Relaxed surfaces of HfMo2O8 (P4/nnc)

Miller indices refer to the conventional cell with roughly a = 6.1 Å, c = 8.8 Å. A slab's termination, or an adsorbate's site, needn't be the most stable one. Unless it was free, the lattice is the bulk crystal's, which may come from another functional.

A (101) slab (6 Hf, 12 Mo and 48 O atoms), relaxed in r2SCAN:
66
Lattice="6.062 0 0 0 10.7673 0 0 0 30.8408" pbc="T T F"
O 2.839 2.094 7.238
O 0.192 7.477 7.238
Mo 3.124 2.166 8.885
Mo 5.969 7.55 8.885
O 4.585 3.218 9.105
O 4.508 8.602 9.105
O 3.446 0.467 9.427
O 5.647 5.851 9.427
O 1.614 2.887 9.638
O 1.417 8.271 9.638
Hf 6.059 3.99 10.399
Hf 3.034 9.374 10.399
O 1.708 5.343 10.646
O 1.323 10.727 10.646
O 5.497 2.024 11.195
O 3.596 7.407 11.195
O 4.332 4.627 11.499
O 4.761 10.011 11.499
Mo 6.059 0.434 11.683
Mo 3.033 5.817 11.683
O 0.597 3.94 12.494
O 2.434 9.324 12.494
O 0.594 0.52 13.349
O 2.437 5.904 13.349
Mo 0.008 4.071 14.16
O 4.772 5.264 14.247
Mo 3.023 9.455 14.16
O 4.321 10.648 14.247
O 5.464 2.491 14.662
O 3.629 7.874 14.662
O 1.3 4.589 15.244
O 1.731 9.973 15.244
Hf 6.057 0.529 15.42
Hf 3.036 5.912 15.42
O 1.731 1.852 15.597
O 1.3 7.235 15.597
O 3.629 3.95 16.179
O 5.464 9.334 16.179
O 4.321 1.176 16.594
O 4.772 6.56 16.594
Mo 3.023 2.37 16.681
Mo 0.008 7.753 16.681
O 0.594 0.537 17.491
O 2.437 5.921 17.491
O 2.434 2.5 18.347
O 0.597 7.884 18.347
Mo 6.059 0.624 19.158
Mo 3.033 6.007 19.158
O 4.761 1.814 19.341
O 4.332 7.198 19.341
O 3.596 4.417 19.645
O 5.497 9.801 19.645
O 1.323 1.097 20.195
O 1.708 6.481 20.195
Hf 3.034 2.451 20.442
Hf 6.059 7.834 20.442
O 1.417 3.553 21.202
O 1.614 8.937 21.202
O 3.446 0.59 21.414
O 5.647 5.974 21.414
O 4.508 3.222 21.736
O 4.585 8.606 21.736
Mo 5.969 4.275 21.955
Mo 3.124 9.658 21.955
O 0.192 4.347 23.602
O 2.839 9.731 23.602

A (100) slab (4 Hf, 8 Mo and 32 O atoms), relaxed in r2SCAN:
44
Lattice="6.062 0 0 0 8.8987 0 0 0 26.6935" pbc="T T F"
O 3.308 3.117 7.341
O 2.754 5.782 7.341
O 1.32 1.29 8.109
O 4.742 7.609 8.109
Mo 2.836 2.177 8.641
Mo 3.226 6.722 8.641
Hf 0 0 9.039
O 4.289 1.155 9.034
O 1.773 7.743 9.034
O 2.44 3.241 10.031
O 3.622 5.658 10.031
O 0.621 1.147 10.669
O 5.441 7.751 10.669
O 4.749 3.187 11.191
O 1.313 5.712 11.191
Hf 3.031 4.449 11.691
Mo 6.052 2.247 11.909
Mo 0.01 6.651 11.909
O 1.274 3.342 12.424
O 4.788 5.557 12.424
O 5.487 1.229 13.229
O 0.575 7.67 13.229
O 3.606 3.221 13.464
O 2.456 5.678 13.464
O 1.757 1.107 14.27
O 4.305 7.791 14.27
Mo 3.041 2.202 14.784
Mo 3.021 6.697 14.784
Hf 0 0 15.003
O 4.344 1.262 15.502
O 1.718 7.636 15.502
O 2.41 3.302 16.024
O 3.652 5.597 16.024
O 0.591 1.208 16.662
O 5.471 7.69 16.662
O 4.804 3.294 17.66
Hf 3.031 4.449 17.654
O 1.258 5.605 17.66
Mo 0.195 2.272 18.053
Mo 5.867 6.626 18.053
O 1.711 3.159 18.585
O 4.351 5.739 18.585
O 5.785 1.333 19.353
O 0.277 7.566 19.353
